Relaxed surfaces of V3Ta2Si3 (I4cm)

Miller indices refer to the conventional cell with roughly a = 6.3 Å, c = 11.5 Å. A slab's termination, or an adsorbate's site, needn't be the most stable one. Unless it was free, the lattice is the bulk crystal's, which may come from another functional.

A (112) slab (18 Si, 12 Ta and 18 V atoms), relaxed in r2SCAN with the first 16 atoms held:
48
Lattice="7.2443 0 0 0 8.8804 0 0 0 24.5515" pbc="T T F"
Si 5.775 5.483 11.015
Ta 0.878 6.66 10.958
Si 5.775 7.837 11.015
Si 2.323 0 11.147
Si 2.323 4.44 11.147
V 3.597 6.66 11.178
Si 5.053 2.22 11.945
Ta 7.213 0.737 12.13
Ta 7.213 3.703 12.13
V 2.669 2.22 12.373
V 4.455 0 12.801
V 4.455 4.44 12.801
Ta 6.304 6.66 13.302
V 1.772 5.197 13.529
V 1.772 8.124 13.529
Si 3.775 6.66 13.593
Si 1.252 1.046 7.395
Si 1.252 3.394 7.395
Si 5.061 0.037 7.726
Ta 3.615 2.22 7.67
Si 5.061 4.403 7.726
V 6.319 2.22 7.899
Si 0.609 6.66 8.281
Ta 2.686 5.147 8.643
Ta 2.686 8.173 8.643
V 5.361 6.66 8.879
V 7.153 4.445 9.209
V 7.153 8.875 9.209
Ta 1.785 2.22 9.783
V 4.468 0.781 10.08
V 4.468 3.66 10.08
Si 6.523 2.22 10.162
Ta 5.408 2.22 14.42
Si 3.061 1.045 14.519
Si 3.061 3.396 14.519
Si 6.877 4.442 14.631
Si 6.877 8.879 14.631
V 0.911 2.22 14.778
Ta 4.546 5.129 15.563
Ta 4.546 8.192 15.563
V 7.216 6.66 15.756
Si 2.436 6.66 15.912
V 1.65 0.087 16.208
V 1.65 4.354 16.208
Ta 3.727 2.22 16.728
V 6.316 1.064 16.784
V 6.316 3.376 16.784
Si 1.203 2.22 17.438

A (112) slab (18 Si, 12 Ta and 18 V atoms), relaxed in r2SCAN with the first 16 atoms held:
48
Lattice="7.2443 0 0 0 8.8804 0 0 0 24.6579" pbc="T T F"
Si 2.332 6.66 10.958
Ta 4.491 5.177 11.144
Ta 4.491 8.144 11.144
V 7.192 6.66 11.386
V 1.734 0 11.815
V 1.734 4.44 11.815
Ta 3.582 2.22 12.316
V 6.295 0.756 12.543
V 6.295 3.684 12.543
Si 1.053 2.22 12.607
Si 0.332 5.483 13.537
Ta 2.679 6.66 13.48
Si 0.332 7.837 13.537
Si 4.124 0 13.669
Si 4.124 4.44 13.669
V 5.398 6.66 13.7
Si 5.017 2.22 7.225
Ta 7.243 0.867 7.838
Ta 7.243 3.573 7.838
V 2.497 2.22 7.951
V 4.624 0.054 8.423
V 4.624 4.387 8.423
Si 3.72 6.66 8.769
Ta 6.356 6.66 8.856
V 1.685 5.156 9.18
V 1.685 8.165 9.18
Ta 5.385 2.22 9.937
Si 3.066 1.037 10.006
Si 3.066 3.403 10.006
Si 6.796 0.002 10.193
V 0.879 2.22 10.2
Si 6.796 4.439 10.193
Si 6.817 2.22 14.417
Ta 1.786 0.752 14.594
Ta 1.786 3.688 14.594
V 4.441 2.22 14.936
V 6.28 4.451 15.449
V 6.28 8.869 15.449
Ta 0.89 6.66 15.803
V 3.577 5.169 15.986
V 3.577 8.152 15.986
Si 5.513 6.66 16.294
V 2.67 2.22 16.826
Ta 7.165 2.22 16.822
Si 1.298 0.039 17.047
Si 1.298 4.401 17.047
Si 4.845 1.04 17.199
Si 4.845 3.4 17.199

A (213) slab (30 Si, 20 Ta and 30 V atoms), relaxed in r2SCAN with the first 24 atoms held:
80
Lattice="7.2443 0 0 2.7215 13.7749 0 0 0 25.7405" pbc="T T F"
V 2.669 1.376 10.994
V 3.597 5.974 10.969
Si 6.496 10.546 11.043
Ta 7.213 2.872 11.137
Si 5.775 7.154 11.111
V 4.494 11.978 11.354
Si 2.323 8.129 11.505
V 4.455 3.414 11.974
Ta 7.213 8.591 12.644
Si 9.567 12.422 12.636
Si 5.053 10.072 12.842
Si 5.775 13.465 12.774
V 1.772 3.959 12.871
Ta 5.401 0.842 13.019
Ta 6.304 5.433 13.024
V 4.455 7.707 13.104
V 0.875 0.787 13.231
Si 3.775 5.359 13.305
V 2.669 9.963 13.256
Si 3.053 1.966 13.373
Ta 7.213 11.459 13.399
V 1.772 6.79 13.616
Si 6.846 2.941 13.767
V 4.455 12.001 14.235
V 2.985 13.735 7.666
Si 7.835 6.67 8.084
Si 8.473 9.993 8.094
Si 5.061 9.006 8.164
Ta 2.732 5.236 8.365
Si 6.456 2.024 8.458
Si 8.489 12.304 8.521
V 4.42 0.535 8.556
Ta 1.848 2.077 8.646
V 7.375 4.315 8.718
Ta 3.593 11.114 8.679
V 5.363 6.633 8.79
V 6.325 11.104 8.832
Ta 2.689 8.054 8.91
Si 4.99 13.268 9.122
V 4.406 3.357 9.26
V 7.127 8.594 9.623
Ta 9.919 13.745 10.29
Si 2.288 3.855 10.453
Si 5.786 4.887 10.463
Si 5.12 1.496 10.585
Ta 8.112 6.061 10.704
V 4.455 9.15 10.656
Ta 8.999 10.642 10.72
V 7.163 12.906 10.747
Ta 4.499 3.403 14.905
Si 6.9 7.219 14.899
Si 3.037 8.273 15.049
Si 2.314 4.917 15.083
V 8.991 12.554 15.19
Ta 3.6 0.269 15.288
Ta 5.404 9.402 15.279
V 1.731 2.522 15.447
Si 0.996 0.155 15.589
V 7.193 4.743 15.602
Ta 4.537 6.28 15.603
V 8.124 9.361 15.576
Si 3.043 10.552 15.66
Si 6.817 11.525 15.926
V 6.321 1.659 15.975
V 1.798 6.818 16.633
Ta 4.546 12.002 17.08
Si 4.225 2.105 17.275
V 5.437 4.375 17.341
V 6.342 7.397 17.318
Ta 2.666 4.247 17.425
Ta 3.649 8.839 17.504
V 8.806 11.111 17.522
V 7.1 13.264 17.604
Ta 1.934 1.098 17.727
Si 7.564 3.073 17.666
Si 9.601 13.467 17.65
V 6.337 10.077 17.82
Si 7.611 5.404 18.065
Si 8.33 8.736 18.105
Si 4.041 6.368 18.163

A (310) slab (36 Si, 24 Ta and 36 V atoms), relaxed in r2SCAN:
96
Lattice="11.4604 0 0 -5.7427 9.9178 0 0 0 25.7616" pbc="T T F"
Si 9.661 0.823 7.31
Si 6.537 2.356 7.618
Si 2.45 5.078 7.683
Ta 1.828 7.574 7.774
Ta -0.727 9.727 7.803
Si 2.927 1.386 7.863
V 0.06 4.644 7.903
Si 6.136 6.77 7.92
Si -0.612 6.962 7.938
V 4.361 3.433 7.957
V -2.924 5.906 7.952
V -4.045 8.995 7.959
Ta 9.205 3.206 8.335
Ta 0.376 1.635 8.356
V 4.502 8.661 8.397
V 7.539 0.226 8.464
Si -2.346 7.924 9.238
Ta 6.798 4.595 9.444
V 2.272 3.263 9.489
Ta 4.01 6.221 9.456
V 5.112 1.603 9.64
V 1.083 5.897 9.776
V 9.691 0.925 9.918
Si 7.505 2.131 9.902
Si -5.38 9.578 9.87
Si -0.248 3.564 10.009
Si 2.64 8.454 10.023
V -1.771 5.669 10.106
Ta -0.014 8.55 10.224
Ta 2.849 0.257 10.274
Si 4.542 3.816 10.348
V 6.923 7.292 10.292
Si 2.715 4.873 11.371
V 7.415 0.329 11.574
Ta 0.566 1.623 11.603
Ta 9.115 3.263 11.555
V 4.6 8.541 11.567
Si 7.75 5.493 11.81
Si -0.228 6.548 11.791
V -2.337 7.848 11.845
Si 4.894 0.551 11.904
V 6.262 2.905 11.878
Si -4.476 9.049 11.982
V 3.371 2.625 12.229
Ta 5.12 5.594 12.177
V 0.561 4.253 12.297
Ta 2.265 7.212 12.266
Si 9.721 0.841 12.353
Si 7.899 1.891 13.408
V -1.762 5.592 13.464
V 6.882 7.208 13.533
Ta -0.055 8.55 13.496
Ta 2.857 0.292 13.584
Si 4.913 3.636 13.78
V 2.802 4.885 13.916
Si 4.324 7.486 13.857
V 5.675 9.85 13.883
Si 1.452 2.517 13.951
Si 0.62 6.06 13.97
V 5.668 1.318 14.194
Ta -1.163 2.581 14.206
Ta 7.42 4.278 14.159
V 2.869 9.557 14.187
Si -2.304 7.767 14.391
Si -4.135 8.818 15.414
V 3.423 2.703 15.469
Ta 5.095 5.57 15.487
Ta 2.246 7.248 15.537
V 0.633 4.283 15.656
Si 0.833 9.496 15.738
V 7.987 1.907 15.843
Si -1.953 4.547 15.753
Si 10.126 0.62 15.86
Si 5.824 3.119 15.892
V -0.6 6.868 15.986
V 5.125 8.203 16.121
Ta 1.152 1.243 16.317
V -3.475 6.576 16.273
Ta -1.786 9.563 16.305
Si 2.872 4.916 16.524
V 2.717 9.613 17.298
V 5.821 1.293 17.364
Ta -1.256 2.63 17.426
Ta 7.526 4.12 17.405
Si 3.366 1.76 17.841
V 1.415 3.404 17.81
V 4.65 3.982 17.803
Si 1.171 5.934 17.823
V -4.376 8.47 17.805
V -1.172 5.354 17.858
Si 6.033 6.203 17.899
Ta 3.621 7.22 17.959
Ta 0.478 8.352 17.987
Si -1.994 7.64 18.078
Si 5.063 9.813 18.143
Si 7.914 1.831 18.452

A (102) slab (30 Si, 20 Ta and 30 V atoms), relaxed in r2SCAN with the first 24 atoms held:
80
Lattice="6.2794 0 0 0 16.9935 0 0 0 24.5597" pbc="T T F"
Si 0.832 4.684 10.686
Si 5.447 13.181 10.686
Ta 1.049 7.3 10.764
Ta 5.231 15.797 10.764
V 4.175 1.122 11.74
Si 3.972 3.594 11.68
V 2.105 9.618 11.74
Si 2.307 12.091 11.68
Ta 5.231 5.75 12.177
Ta 1.049 14.247 12.177
V 0 3.014 12.28
V 0 11.511 12.28
Si 3.14 7.372 12.4
Si 3.14 15.869 12.4
V 1.035 0.331 12.461
V 5.244 8.828 12.461
Si 2.307 2.364 12.802
Si 3.972 10.86 12.802
Ta 2.091 4.98 12.879
Ta 4.189 13.477 12.879
Si 5.447 1.273 13.795
Si 0.832 9.77 13.795
V 1.035 7.298 13.855
V 5.244 15.795 13.855
Si 4.032 8.29 7.291
Si 2.247 16.786 7.291
V 4.082 5.725 7.762
V 2.197 14.222 7.762
Ta 1.007 1.923 8.11
Si 3.184 3.477 8.132
Ta 5.272 10.42 8.11
Si 3.095 11.974 8.132
V 6.225 7.852 8.234
V 0.054 16.349 8.234
Si 2.233 7.115 8.275
Si 4.047 15.612 8.275
V 1.234 4.946 8.374
V 5.046 13.442 8.374
Ta 4.184 1.129 8.731
Ta 2.095 9.625 8.731
Si 5.527 5.921 9.532
Si 0.753 14.418 9.532
V 5.273 3.403 9.642
V 1.006 11.899 9.642
Ta 4.168 8.055 10.031
Ta 2.112 16.552 10.031
V 3.137 5.352 10.054
V 3.143 13.849 10.054
Si 6.272 1.148 10.314
V 2.084 2.593 10.346
Si 0.007 9.644 10.314
V 4.196 11.089 10.346
Ta 4.21 3.474 14.281
Ta 2.069 11.971 14.281
V 3.153 0.669 14.49
Si 0.044 5.066 14.497
V 3.126 9.166 14.49
Si 6.235 13.563 14.497
V 4.143 6.502 14.641
V 2.136 14.999 14.641
Si 0.807 0.014 14.841
Si 5.472 8.511 14.841
Ta 1.048 2.654 15.019
Ta 5.232 11.151 15.019
V 2.295 4.996 15.763
V 3.984 13.493 15.763
Ta 5.235 1.074 16.317
V 6.257 6.798 16.346
Si 2.301 7.394 16.286
Ta 1.044 9.571 16.317
V 0.022 15.295 16.346
Si 3.978 15.891 16.286
V 5.228 4.242 16.502
V 1.051 12.739 16.502
Si 3.17 2.691 16.619
Si 3.109 11.188 16.619
Ta 1.966 0.411 16.923
Ta 4.314 8.908 16.923
Si 4.087 6.246 17.262
Si 2.192 14.742 17.262

A (101) slab (12 Si, 8 Ta and 12 V atoms), relaxed in r2SCAN with the first 13 atoms held:
32
Lattice="6.2794 0 0 -3.1397 6.5285 0 0 0 25.5752" pbc="T T F"
Ta 2.091 5.989 10.932
Si 0.832 3.788 11.16
Ta -1.049 5.488 11.846
V 3.14 3.434 11.915
V 1.035 1.469 12.018
Si -0.832 2.988 12.62
V 4.175 0.954 12.956
Si 3.14 6.087 13.37
Ta 1.049 4.479 13.685
Si 2.307 2.278 13.913
Ta 4.189 3.978 14.598
V 0 1.924 14.668
V -1.035 6.487 14.77
V 4.318 3.789 7.727
Si 0.096 2.604 7.982
Si 2.296 5.272 8.177
Ta 4.234 1.056 8.329
Ta 1.077 0.456 9.098
V -0.004 4.936 9.108
V 2.194 2.973 9.35
Si 3.963 4.557 9.882
V -1.098 2.433 10.276
Si 3.116 1.033 10.642
Si 3.953 1.438 15.331
V 2.164 6.002 15.746
Si 0.024 4.551 16.136
Ta 2.174 3.04 16.407
Si 0.94 0.874 16.97
Ta -1.08 2.427 17.192
V -2.25 4.939 17.164
V 3.261 0.242 17.29
Si 2.378 6.454 18.28

A (114) slab (30 Si, 20 Ta and 30 V atoms), relaxed in r2SCAN with the first 26 atoms held:
80
Lattice="8.8804 0 0 4.4402 10.5653 0 0 0 26.6781" pbc="T T F"
V 2.22 2.153 11.442
Si 6.66 5.251 11.374
Ta 6.66 7.733 11.939
Si 3.397 4.262 12.011
Si 9.924 4.262 12.011
V 6.66 0.881 12.261
Si 6.66 3.272 12.649
Ta 11.101 6.494 12.738
V 5.197 10.216 13.054
V 8.124 10.216 13.054
V 4.44 2.424 13.258
V 8.88 2.424 13.258
Si 4.44 7.795 13.396
Si 8.88 7.795 13.396
Ta 5.177 5.248 13.541
Ta 8.144 5.248 13.541
Si 2.22 1.519 13.779
V 11.101 8.986 13.847
Ta 2.22 4.001 14.345
Si 5.483 0.529 14.417
Si 7.837 0.529 14.417
V 6.66 7.715 14.667
Ta 6.66 2.762 15.143
Si 6.66 10.105 15.055
V 3.684 6.484 15.46
V 9.637 6.484 15.46
Si 2.22 0.416 7.633
V 6.66 8.588 7.615
Ta 6.66 3.21 8.357
Si 4.463 4.636 8.5
Si 8.858 4.636 8.5
V 3.742 6.976 8.477
V 9.578 6.976 8.477
Si 11.101 8.972 8.527
V 4.516 9.986 8.572
V 8.805 9.986 8.572
Ta 3.722 2.134 8.83
Ta 9.598 2.134 8.83
V 6.66 5.797 9.107
Ta 6.66 0.798 9.558
Si 5.499 7.999 9.597
Si 7.822 7.999 9.597
V 2.22 4.502 9.744
Si 11.101 7.022 10.259
Ta 6.66 10.238 10.279
V 5.208 3.339 10.654
V 8.113 3.339 10.654
V 4.439 6.146 10.804
V 8.882 6.146 10.804
Si 4.445 0.925 10.994
Si 8.875 0.925 10.994
Ta 9.625 8.969 11.107
Ta 12.576 8.969 11.107
V 4.434 9.263 15.701
V 8.886 9.263 15.701
Si 4.436 4.095 15.769
Si 8.885 4.095 15.769
Ta 0.74 1.57 15.907
Ta 3.7 1.57 15.907
Si 11.101 8.304 16.212
V 6.66 5.226 16.265
Si 5.494 7.336 16.784
Si 7.827 7.336 16.784
Ta 6.66 0.332 16.877
V 2.22 4.018 17.021
Ta 6.66 9.58 17.504
V 5.136 2.822 17.769
V 8.185 2.822 17.769
V 4.54 5.47 18.002
V 8.781 5.47 18.002
Si 11.101 6.329 18.016
Si 4.369 0.351 18.162
Si 8.952 0.351 18.162
Ta 3.782 8.427 18.198
Ta 9.539 8.427 18.198
V 2.22 1.83 18.266
Si 6.66 4.445 18.77
Ta 6.66 6.981 18.988
Si 3.391 3.78 19.297
Si 9.93 3.78 19.297

A (110) slab (36 Si, 24 Ta and 36 V atoms), relaxed in r2SCAN with the first 38 atoms held:
96
Lattice="7.2443 0 0 -3.6419 14.0335 0 0 0 28.2402" pbc="T T F"
Si 5.992 1.839 11.604
Si 0.549 8.855 11.604
Ta 1.833 4.231 11.91
V 4.552 6.341 11.89
Ta 3.634 11.248 11.91
V -0.891 13.357 11.89
V 0.067 0.052 12.647
Si 2.2 1.706 12.647
V 4.59 3.561 12.647
Si -0.522 5.215 12.647
V 1.869 7.069 12.647
Si 4.001 8.723 12.647
V -0.853 10.577 12.647
Si 1.279 12.231 12.647
Ta 4.554 0.723 13.383
V 0.029 2.832 13.403
Ta -0.889 7.74 13.383
V 1.83 9.849 13.403
Si 3.271 5.347 13.69
Si -2.172 12.364 13.69
V 1.853 0.48 14.867
Si 6.714 0.909 14.867
Si 5.271 2.769 14.867
Ta 2.742 3.059 14.867
V 5.449 5.184 14.867
Ta 0.923 5.403 14.867
V 3.655 7.497 14.867
Si 1.271 7.925 14.867
Si -0.172 9.785 14.867
Ta 4.543 10.076 14.867
V 0.006 12.201 14.867
Ta 2.725 12.42 14.867
Si 3.271 5.347 16.044
Si -2.172 12.364 16.044
Ta 4.554 0.723 16.35
V 0.029 2.832 16.33
Ta -0.889 7.74 16.35
V 1.83 9.849 16.33
Ta 4.625 0.792 7.75
V 1.847 9.83 7.783
Si 1.373 12.272 8.084
Si 2.246 1.691 8.183
V 4.407 3.477 8.242
Si 4.022 8.734 8.2
Si -0.624 5.161 8.251
V 2.014 7.135 8.271
V -0.739 10.724 8.275
V 3.605 14.017 8.266
Si 6.316 2.139 8.979
Si 0.293 8.66 9.033
Ta 3.621 11.222 9.044
Ta 1.667 4.127 9.062
V -0.747 13.389 9.116
V 4.657 6.461 9.172
Ta 3.696 1.886 10.433
Si 3.957 4.407 10.383
Si 2.532 6.267 10.408
V 2.667 8.708 10.422
Ta -1.81 8.934 10.449
V 0.975 10.971 10.386
Si -1.424 11.437 10.434
Si -2.883 13.297 10.414
Ta 1.843 13.618 10.414
V 0.941 1.667 10.476
Ta 0.014 6.564 10.456
V -0.916 3.985 10.556
Si 2.193 1.699 17.047
Si 1.274 12.248 17.043
V 0.075 0.039 17.131
V 4.57 3.572 17.128
Si -0.52 5.223 17.055
V 1.878 7.05 17.122
Si 4.034 8.729 17.054
V -0.858 10.595 17.126
Ta 3.649 11.273 17.814
Ta 1.817 4.205 17.949
V 4.519 6.314 17.906
V -0.897 13.371 17.961
Si 5.965 1.825 18.138
Si 0.557 8.849 18.144
V 0.876 1.596 19.09
V -0.965 4.006 19.131
V 2.761 8.621 19.129
V 0.928 10.994 19.083
Ta 3.641 1.903 19.153
Ta 0.01 6.603 19.17
Ta 1.845 13.557 19.222
Ta -1.764 8.979 19.255
Si 3.942 4.395 19.569
Si 2.504 6.22 19.568
Si -1.456 11.476 19.583
Si -2.912 13.25 19.6
V 4.836 6.61 20.271
Ta 3.2 10.847 20.401
Si 5.995 1.85 20.477
Si 0.719 8.964 20.529

A (103) slab (24 Si, 16 Ta and 24 V atoms), relaxed in r2SCAN with the first 24 atoms held:
64
Lattice="6.2794 0 0 -3.1397 11.022 0 0 0 27.7566" pbc="T T F"
Ta 5.231 3.24 11.613
Si -0.832 10.818 11.575
V 2.105 7.12 11.926
Si 3.14 4.789 12.143
Ta 2.091 2.349 12.154
Si 2.307 9.558 12.342
V -1.035 6.206 12.481
V 0 8.873 12.818
Ta 4.189 0.556 13.243
Si -2.307 8.135 13.206
V 1.035 4.437 13.556
Si 0 2.106 13.774
Ta -2.091 10.688 13.785
Si 0.832 6.874 13.972
V 4.175 3.523 14.112
V 3.14 6.19 14.449
Si -0.832 5.452 14.837
Ta 2.091 8.895 14.874
V 2.105 1.754 15.187
Ta -1.049 8.005 15.415
Si 0 10.445 15.404
Si 2.307 4.191 15.603
V 5.244 0.839 15.742
V 0 3.507 16.08
Si 4.12 6.749 7.376
V 1.234 3.145 7.84
Si 2.455 5.206 8.068
V 0.099 6.049 8.117
Ta -0.965 8.658 8.549
V 5.384 1.427 8.827
Si -0.908 3.896 8.796
Si 3.09 10.139 8.851
Ta 2.169 7.671 8.977
V 1.891 0.585 9.312
V 3.1 3.251 9.569
Si 0.796 2.563 10.028
Ta 4.245 5.893 9.969
V 1.008 9.741 10.314
Ta 1.098 5.049 10.448
Si 0.04 7.417 10.523
Si 3.923 1.21 10.648
V -2.068 8.842 10.846
V -0.011 0.539 11.148
Si 3.942 2.759 16.483
Ta 1.045 6.227 16.504
V -2.006 10.059 16.914
Ta 4.171 5.328 17.031
Si 3.16 7.771 16.994
Si 0.871 1.524 17.229
V 1.022 9.125 17.44
V 3.159 0.777 17.821
Si 5.51 0.048 18.012
Ta 2.07 3.603 18.212
V -1.029 7.399 18.46
Ta 5.245 2.632 18.616
Si -0.016 5.077 18.686
V 2.173 6.548 18.881
V 3.168 9.078 19.179
Si -0.783 9.712 19.242
V 3.933 4.933 19.627
Ta 1.07 0.796 19.656
Si 0.979 8.392 20.011
Ta 4.375 0.043 20.15
Si 3.164 2.325 20.192

A (211) slab (24 Si, 16 Ta and 24 V atoms), relaxed in r2SCAN with the first 25 atoms held:
64
Lattice="7.2443 0 0 -0.9203 11.4234 0 0 0 25.7272" pbc="T T F"
V 6.295 8.52 10.808
Ta 5.401 5.582 11.158
V 0.875 5.784 11.243
V 6.257 11.375 11.192
Ta -0.031 2.853 11.616
Ta 1.77 10.471 11.61
Si 2.323 1.66 11.913
Ta 3.582 7.742 12.069
Si 1.053 8.01 12.182
Si 3.053 5.177 12.264
V 4.455 3.184 12.556
Si 5.775 1.133 12.823
Si -0.39 9.723 12.905
V 4.471 10.118 13.071
Si 6.846 4.893 13.277
V 1.772 3.561 13.536
V 6.295 7.382 13.506
Ta 0.878 0.624 13.885
V 1.734 6.417 13.919
V 3.597 0.826 13.97
Ta 4.491 5.513 14.338
Ta 1.77 9.318 14.344
Si 4.124 8.125 14.64
Ta 6.304 2.783 14.796
Si 3.775 3.051 14.909
Si 2.4 8.218 7.311
Si 2.498 3.557 7.848
V 0.026 8.494 7.921
V 1.832 5.977 8.207
V 4.226 1.816 8.37
V 4.506 5.001 8.517
Ta 2.704 10.505 8.569
V 5.323 10.583 8.734
Ta 4.501 7.928 8.859
Si -0.512 6.477 9.042
Ta 0.164 4.007 9.058
Si 6.552 1.514 9.21
Ta 1.863 1.368 9.355
Si 0.339 10.266 9.416
V 1.667 8.149 9.8
Si 5.131 3.268 10.097
Si 3.115 6.154 10.112
V 2.724 3.661 10.414
Si 4.104 9.842 10.641
V 4.539 0.958 10.737
Si 5.722 0.204 15.008
V 6.247 9.606 15.294
Si 2.331 4.785 15.646
Si 0.343 7.535 15.561
V -0.068 5.12 15.845
Si 2.434 0.041 16.146
V 1.73 2.479 16.232
V 3.568 9.936 16.253
Ta 2.691 7.112 16.565
V 5.417 7.372 16.588
V 4.539 1.57 16.758
Ta -0.034 0.431 16.94
Ta 4.556 4.462 16.998
Ta 0.742 9.296 17.311
Si 6.744 2.987 17.353
Si 0.354 6.715 17.838
Si 5.441 9.576 17.784
V 1.512 4.471 17.877
Si 3.118 2.761 18.329

A (100) slab (24 Si, 16 Ta and 24 V atoms), relaxed in r2SCAN with the first 22 atoms held:
64
Lattice="6.2794 0 0 0 11.4479 0 0 0 26.6265" pbc="T T F"
Si 5.447 5.586 11.422
Si 0.832 11.31 11.422
Ta 5.231 1.683 11.639
V 1.035 3.965 11.625
Ta 1.049 7.406 11.639
V 5.244 9.689 11.625
Ta 2.091 1.683 12.681
V 4.175 3.965 12.694
Ta 4.189 7.406 12.681
V 2.105 9.689 12.694
Si 2.307 5.586 12.897
Si 3.972 11.31 12.897
Si 0 2.94 13.729
V 0 5.639 13.729
Si 0 8.664 13.729
V 0 11.363 13.729
Si 3.972 5.586 14.562
Si 2.307 11.31 14.562
Ta 4.189 1.683 14.778
V 2.105 3.965 14.764
Ta 2.091 7.406 14.778
V 4.175 9.689 14.764
Si 0.043 2.94 7.528
V 0.005 5.567 7.54
Si 6.236 8.664 7.528
V 6.274 11.291 7.54
Si 3.871 5.59 8.04
Si 2.409 11.314 8.04
Ta 4.246 1.64 8.576
Ta 2.033 7.364 8.576
V 2.063 4.037 8.653
V 4.217 9.761 8.653
Ta 1.106 1.622 9.509
V 5.196 4.026 9.511
Ta 5.173 7.346 9.509
V 1.084 9.75 9.511
Si 0.793 5.601 9.785
Si 5.487 11.325 9.785
Si 3.145 2.93 10.578
V 3.131 5.63 10.552
Si 3.134 8.654 10.578
V 3.148 11.354 10.552
Ta 1.049 1.673 15.85
V 5.255 3.986 15.855
Ta 5.23 7.397 15.85
V 1.024 9.71 15.855
Si 0.819 5.605 16.114
Si 5.46 11.329 16.114
Si 3.15 2.945 16.752
Si 3.129 8.669 16.752
V 3.162 5.63 16.902
V 3.118 11.354 16.902
V 1.107 3.878 17.811
V 5.172 9.602 17.811
Ta 5.218 1.806 17.887
Ta 1.062 7.53 17.887
Si 5.529 5.592 17.984
Si 0.751 11.316 17.984
V 3.909 4.016 18.738
V 2.37 9.74 18.738
Ta 2.279 1.706 18.79
Ta 4 7.43 18.79
Si 2.242 5.631 19.336
Si 4.037 11.355 19.336

A (111) slab (30 Si, 20 Ta and 30 V atoms), relaxed in r2SCAN with the first 29 atoms held:
80
Lattice="8.8804 0 0 -4.4402 12.2789 0 0 0 24.7101" pbc="T T F"
Si 5.483 0.675 10.932
Si 7.837 0.675 10.932
Ta -2.22 8.777 10.903
V 0 6.863 10.95
V 4.44 6.863 10.95
V 2.22 5.029 11.05
Ta 0.737 2.371 11.59
Ta 3.703 2.371 11.59
V 2.22 10.913 11.71
Si -2.22 6.437 11.904
Si 2.22 0.249 12.029
Si 0 9.684 12.045
Si 4.44 9.684 12.045
Ta 2.22 8.244 12.277
V -0.756 4.5 12.415
V 5.197 4.5 12.415
Ta 6.66 1.835 12.973
Si 1.043 6.011 13.001
Si 3.397 6.011 13.001
V 0 12.199 13.02
V 4.44 12.199 13.02
V -2.22 10.365 13.12
Ta -0.737 7.708 13.66
Ta 5.177 7.708 13.66
V 2.22 3.97 13.78
Si 2.22 11.773 13.974
Si 0 2.741 14.114
Si 4.44 2.741 14.114
Si 6.66 5.586 14.099
Si 6.66 1.733 7.642
Ta -0.745 3.814 7.703
Ta 5.185 3.814 7.703
Si 2.22 7.909 7.72
V 2.22 0.333 7.787
Si -0.049 11.439 7.977
Si 4.49 11.439 7.977
Ta -2.22 10.016 8.423
V 0.752 6.026 8.536
V 3.688 6.026 8.536
Si -1.057 7.621 8.666
Si 5.498 7.621 8.666
Ta 2.22 3.562 8.777
V -0.006 1.575 8.854
V 4.446 1.575 8.854
V 2.22 11.901 9.058
Ta 0.691 9.336 9.426
Ta 3.75 9.336 9.426
V 6.66 5.539 9.537
Si 2.22 1.214 9.864
Si 2.22 7.262 9.969
Ta 6.66 2.854 10.148
Si -0.004 4.32 10.056
Si 4.445 4.32 10.056
V -3.659 11.455 10.422
V -0.782 11.455 10.422
Ta 2.22 1.325 14.311
V 0.773 9.841 14.586
V 3.668 9.841 14.586
Ta 2.22 7.173 14.993
Si -3.378 11.364 15.104
Si -1.063 11.364 15.104
V 6.66 3.361 15.193
V 0.005 5.288 15.19
V 4.435 5.288 15.19
Ta 5.129 0.793 15.646
Ta 8.191 0.793 15.646
V -2.22 9.199 15.647
Si 2.22 4.877 16.221
Si -0.031 7.925 16.255
Si 4.472 7.925 16.255
V 0.867 2.877 16.373
V 3.573 2.877 16.373
Ta -2.22 6.441 16.362
Si 2.22 11.205 16.554
V 2.22 8.864 16.948
Ta 2.22 0.562 16.972
V -0.031 10.337 16.959
V 4.471 10.337 16.959
Si -1.016 4.202 17.258
Si 5.456 4.202 17.258
